Relaxed structures from a DFT study of the gas-phase abstraction WF5 + H → WF4 + HF

They can include metastable forms and fragments. Learned potentials proposed many of the starting structures.

A free molecule (5 F and 1 W atoms, doublet), relaxed in ωB97X-D3(BJ):
6
pbc="F F F"
W -0.039 -0.034 0.011
F 1.653 0.196 0.684
F -0.716 1.173 1.295
F -1.209 -1.297 0.585
F -0.326 1.207 -1.307
F 0.637 -1.246 -1.269

A free molecule (4 F and 1 W atoms, singlet), relaxed in ωB97X-D3(BJ):
5
pbc="F F F"
W 0 0.001 0
F -0.828 1.408 -0.83
F -0.581 0.565 1.642
F 0.127 -0.915 -1.581
F 1.281 -1.058 0.769

The reactants' complex (5 F, 1 H and 1 W atoms, singlet), relaxed in ωB97X-D3(BJ):
7
pbc="F F F"
W 0.055 -0.072 0.024
F 1.486 0.312 1.104
F -1.591 -0.414 -0.732
F -0.498 -1.082 1.45
F 0.688 1.23 -1.117
F 0.699 -1.268 -1.252
H -0.839 1.293 0.522
